Relaxed crystal structures

Ta3Fe7NiPt (P3m1), relaxed in r2SCAN:
{"group": "P3m1", "cell": {"a": 4.796, "c": 7.886}, "sites": [["Ta", "1a", 0, 0, 0], ["Ta", "1a", 0, 0, 0.3818], ["Ta", "1b", "1/3", "2/3", 0.5134], ["Fe", "1c", "2/3", "1/3", 0.9451], ["Fe", "3d", 0.4975, 0.5025, 0.1939], ["Fe", "3d", 0.8358, 0.1642, 0.6939], ["Ni", "1c", "2/3", "1/3", 0.4431], ["Pt", "1b", "1/3", "2/3", 0.8826]]}
